Relaxed structures from a DFT study of these cases:
- the etch step (*Ge)2SiF2 + F2(g) → (*Ge)SiF3 + *GeF (F2 breaking the Si-Ge back bond; once the site has reacted with 1 F2; Ge in place of three of the site's Si neighbours) on Si(100)-(2×1), with one F on each dimer atom
- the etch step F2(g) → F (on a further Si and a further Si) + F (on the site's own Si), with the surface's Si-Si parted (the first reaction of F2 near the Si-Ge back bond of (*Ge)2SiF2; once the site has reacted with 1 F2; Ge in place of three of the site's Si neighbours) on Si(100)-(2×1), with one F on each dimer atom

They can include metastable forms and reference structures, such as a clean host or a free molecule. Learned potentials proposed many of the starting structures, and made any amorphous part.

A slab (F10Ge3H16Si53), relaxed in r2SCAN+rVV10 with the first 32 atoms held:
82
Lattice="10.8715 0 0 0 10.8715 0 0 0 25" pbc="T T F"
H 0.806 0.806 6.004
H 6.24 0.804 6
H 1.912 1.912 6.004
H 7.35 1.914 6
H 3.523 3.523 6.004
H 8.957 3.522 6
H 4.63 4.63 6.004
H 10.068 4.632 6
H 0.804 6.24 6
H 6.241 6.241 6.004
H 1.914 7.35 6
H 7.348 7.348 6.004
H 3.522 8.957 6
H 8.959 8.959 6.004
H 4.632 10.068 6
H 10.066 10.066 6.004
Si 0 0 6.927
Si 5.436 0 6.927
Si 2.718 2.718 6.927
Si 8.154 2.718 6.927
Si 0 5.436 6.927
Si 5.436 5.436 6.927
Si 2.718 8.154 6.927
Si 8.154 8.154 6.927
Si 4.077 1.359 8.286
Si 9.513 1.359 8.286
Si 1.359 4.077 8.286
Si 6.795 4.077 8.286
Si 4.077 6.795 8.286
Si 9.513 6.795 8.286
Si 1.359 9.513 8.286
Si 6.795 9.513 8.286
Si 5.46 2.693 9.645
Si 10.865 2.732 9.638
Si 8.159 5.422 9.638
Si 2.698 5.455 9.648
Si 0.016 8.137 9.645
Si 5.422 8.161 9.638
Si 2.731 10.866 9.638
Si 8.134 0.02 9.651
Si 4.082 4.071 10.932
Si 9.512 9.513 10.943
Si 1.371 1.372 10.955
Si 9.511 4.077 11.028
Si 6.782 6.783 10.955
Si 4.077 9.514 11.028
Si 6.793 1.361 11.084
Si 1.357 6.796 11.069
Si 0.004 0.009 12.27
Si 2.747 2.733 12.288
Si 5.42 5.407 12.287
Si 8.145 8.149 12.27
Si 8.191 2.726 12.444
Si 10.835 5.436 12.425
Si 2.717 8.19 12.425
Si 5.428 10.835 12.445
Si 3.964 1.323 13.71
Si 9.559 1.291 13.739
Si 6.831 4.19 13.709
Si 9.47 6.86 13.726
Si 6.862 9.466 13.74
Si 1.294 9.555 13.726
Ge 1.358 4.006 13.756
Ge 4.147 6.795 13.756
Si 10.358 8.668 14.928
Si 8.661 10.364 14.941
Si 2.182 0.456 14.974
Si 0.466 2.164 14.986
Ge 5.553 2.601 14.952
Si 2.608 5.545 15.049
Si 7.697 5.971 14.974
Si 5.99 7.687 14.986
F 6.774 1.38 15.31
F 1.547 6.607 15.593
F 3.264 4.888 16.327
F 2.614 0.056 16.46
F 0.082 2.574 16.482
F 8.098 5.539 16.459
F 5.58 8.07 16.482
F 10.656 8.369 16.469
F 8.414 10.612 16.498
F 5.119 3.039 16.559

A slab (F12Ge3H16Si53), relaxed in r2SCAN+rVV10 with the first 32 atoms held:
84
Lattice="10.8715 0 0 0 10.8715 0 0 0 25" pbc="T T F"
H 0.806 0.806 6.004
H 6.24 0.804 6
H 1.912 1.912 6.004
H 7.35 1.914 6
H 3.523 3.523 6.004
H 8.957 3.522 6
H 4.63 4.63 6.004
H 10.068 4.632 6
H 0.804 6.24 6
H 6.241 6.241 6.004
H 1.914 7.35 6
H 7.348 7.348 6.004
H 3.522 8.957 6
H 8.959 8.959 6.004
H 4.632 10.068 6
H 10.066 10.066 6.004
Si 0 0 6.927
Si 5.436 0 6.927
Si 2.718 2.718 6.927
Si 8.154 2.718 6.927
Si 0 5.436 6.927
Si 5.436 5.436 6.927
Si 2.718 8.154 6.927
Si 8.154 8.154 6.927
Si 4.077 1.359 8.286
Si 9.513 1.359 8.286
Si 1.359 4.077 8.286
Si 6.795 4.077 8.286
Si 4.077 6.795 8.286
Si 9.513 6.795 8.286
Si 1.359 9.513 8.286
Si 6.795 9.513 8.286
Si 5.46 2.695 9.645
Si 10.865 2.731 9.637
Si 8.155 5.424 9.638
Si 2.699 5.457 9.647
Si 0.019 8.138 9.645
Si 5.421 8.161 9.639
Si 2.732 10.862 9.638
Si 8.135 0.019 9.65
Si 4.085 4.077 10.933
Si 9.514 9.514 10.942
Si 1.37 1.367 10.952
Si 9.509 4.077 11.023
Si 6.778 6.784 10.959
Si 4.076 9.51 11.033
Si 6.791 1.359 11.081
Si 1.361 6.8 11.071
Si 0.006 0.007 12.273
Si 2.75 2.729 12.276
Si 5.414 5.414 12.3
Si 8.148 8.15 12.267
Si 8.189 2.725 12.438
Si 10.833 5.439 12.416
Si 2.721 8.187 12.44
Si 5.428 10.834 12.444
Si 3.966 1.327 13.706
Si 9.552 1.289 13.737
Ge 1.354 3.999 13.731
Si 6.835 4.19 13.704
Si 9.476 6.862 13.722
Si 6.864 9.464 13.736
Si 1.297 9.557 13.736
Ge 4.143 6.794 13.791
Ge 5.553 2.609 14.948
Si 10.358 8.669 14.932
Si 8.658 10.363 14.942
Si 2.176 0.475 14.968
Si 0.457 2.173 14.973
Si 2.577 5.532 15.049
Si 7.708 5.966 14.969
Si 6.008 7.686 14.994
F 6.764 1.385 15.328
F 1.476 6.578 15.542
F 3.18 4.86 16.345
F 2.6 0.115 16.469
F 0.082 2.592 16.468
F 5.105 3.073 16.544
F 8.111 5.531 16.453
F 5.664 8.084 16.502
F 10.651 8.369 16.474
F 8.41 10.613 16.499
F 2.906 8.635 17.199
F 3.163 7.334 17.653

A slab (F12Ge3H16Si53), relaxed in r2SCAN+rVV10 with the first 32 atoms held:
84
Lattice="10.8715 0 0 0 10.8715 0 0 0 22.5" pbc="T T F"
H 0.806 0.806 6.004
H 6.24 0.804 6
H 1.912 1.912 6.004
H 7.35 1.914 6
H 3.523 3.523 6.004
H 8.957 3.522 6
H 4.63 4.63 6.004
H 10.068 4.632 6
H 0.804 6.24 6
H 6.241 6.241 6.004
H 1.914 7.35 6
H 7.348 7.348 6.004
H 3.522 8.957 6
H 8.959 8.959 6.004
H 4.632 10.068 6
H 10.066 10.066 6.004
Si 0 0 6.927
Si 5.436 0 6.927
Si 2.718 2.718 6.927
Si 8.154 2.718 6.927
Si 0 5.436 6.927
Si 5.436 5.436 6.927
Si 2.718 8.154 6.927
Si 8.154 8.154 6.927
Si 4.077 1.359 8.286
Si 9.513 1.359 8.286
Si 1.359 4.077 8.286
Si 6.795 4.077 8.286
Si 4.077 6.795 8.286
Si 9.513 6.795 8.286
Si 1.359 9.513 8.286
Si 6.795 9.513 8.286
Si 5.46 2.701 9.644
Si 10.857 2.737 9.634
Si 2.699 5.456 9.647
Si 0.019 8.138 9.646
Si 5.425 8.156 9.641
Si 2.74 10.847 9.615
Si 8.132 0.022 9.652
Si 8.155 5.428 9.663
Si 1.335 1.312 10.897
Si 4.069 4.064 10.936
Si 9.498 9.5 10.941
Si 6.741 6.766 10.991
Si 4.095 9.53 11.021
Si 6.802 1.379 11.083
Si 9.543 4.094 11.058
Si 1.389 6.824 11.071
Si 2.732 2.634 12.192
Si 5.355 5.401 12.348
Si 8.135 8.143 12.272
Si 10.856 10.868 12.271
Si 2.738 8.232 12.428
Si 5.44 10.855 12.443
Si 8.187 2.754 12.454
Si 0.013 5.487 12.457
Si 3.952 1.322 13.695
Si 9.558 1.31 13.735
Ge 1.331 3.858 13.655
Si 6.813 4.2 13.727
Si 9.473 6.876 13.737
Si 6.899 9.515 13.733
Si 1.295 9.569 13.731
Ge 4.147 6.878 13.803
F 2.752 4.426 14.67
Si 10.362 8.68 14.935
Si 2.195 0.45 14.995
Si 0.46 2.123 15.022
Ge 5.462 2.669 14.951
Si 7.698 5.988 14.974
Si 6.042 7.747 14.967
Si 8.68 10.394 14.952
F 6.636 1.467 15.486
F 1.216 6.185 15.469
Si 2.77 6.482 15.687
F 2.712 7.997 16.187
F 4.855 3.273 16.445
F 2.649 0.072 16.474
F 0.067 2.585 16.495
F 8.085 5.563 16.464
F 5.649 8.101 16.475
F 10.679 8.353 16.466
F 8.413 10.664 16.501
F 3.326 5.659 16.895

A slab (F12Ge3H16Si53), relaxed in r2SCAN+rVV10 with the first 32 atoms held:
84
Lattice="10.8715 0 0 0 10.8715 0 0 0 22.5" pbc="T T F"
H 0.806 0.806 6.004
H 6.24 0.804 6
H 1.912 1.912 6.004
H 7.35 1.914 6
H 3.523 3.523 6.004
H 8.957 3.522 6
H 4.63 4.63 6.004
H 10.068 4.632 6
H 0.804 6.24 6
H 6.241 6.241 6.004
H 1.914 7.35 6
H 7.348 7.348 6.004
H 3.522 8.957 6
H 8.959 8.959 6.004
H 4.632 10.068 6
H 10.066 10.066 6.004
Si 0 0 6.927
Si 5.436 0 6.927
Si 2.718 2.718 6.927
Si 8.154 2.718 6.927
Si 0 5.436 6.927
Si 5.436 5.436 6.927
Si 2.718 8.154 6.927
Si 8.154 8.154 6.927
Si 4.077 1.359 8.286
Si 9.513 1.359 8.286
Si 1.359 4.077 8.286
Si 6.795 4.077 8.286
Si 4.077 6.795 8.286
Si 9.513 6.795 8.286
Si 1.359 9.513 8.286
Si 6.795 9.513 8.286
Si 5.46 2.699 9.648
Si 10.868 2.727 9.636
Si 8.138 5.429 9.624
Si 2.704 5.452 9.648
Si 0.023 8.139 9.638
Si 5.421 8.157 9.643
Si 8.131 0.026 9.652
Si 2.74 10.86 9.652
Si 4.105 4.094 10.947
Si 9.526 9.522 10.928
Si 1.391 1.39 10.969
Si 9.457 4.047 10.986
Si 6.777 6.779 10.967
Si 6.784 1.363 11.09
Si 1.362 6.796 11.06
Si 4.076 9.489 11.052
Si 8.154 8.164 12.245
Si 0.027 0.006 12.26
Si 2.785 2.76 12.318
Si 5.434 5.412 12.337
Si 10.744 5.461 12.323
Si 5.424 10.838 12.448
Si 8.175 2.722 12.469
Si 2.725 8.148 12.463
Ge 1.148 3.953 13.624
Si 3.988 1.332 13.748
Si 9.574 1.27 13.728
Si 9.454 6.857 13.697
Si 6.911 9.502 13.712
Si 1.315 9.555 13.717
Si 6.83 4.185 13.773
Ge 4.175 6.805 13.817
F 1.712 5.402 14.7
Si 10.404 8.621 14.903
Si 8.713 10.335 14.945
Si 2.195 0.453 14.986
Si 0.455 2.133 15.012
Ge 5.602 2.546 15.03
Si 7.699 6.002 14.991
Si 6.04 7.752 14.957
F 6.881 1.316 15.136
F 3.286 3.892 15.548
Si 3.444 5.498 15.67
F 4.916 5.463 16.343
F 5.629 8.216 16.43
F 10.808 8.2 16.392
F 2.611 0.047 16.472
F 0.07 2.585 16.49
F 8.143 5.601 16.469
F 8.458 10.594 16.498
F 5.355 2.717 16.719
F 2.598 6.137 16.829
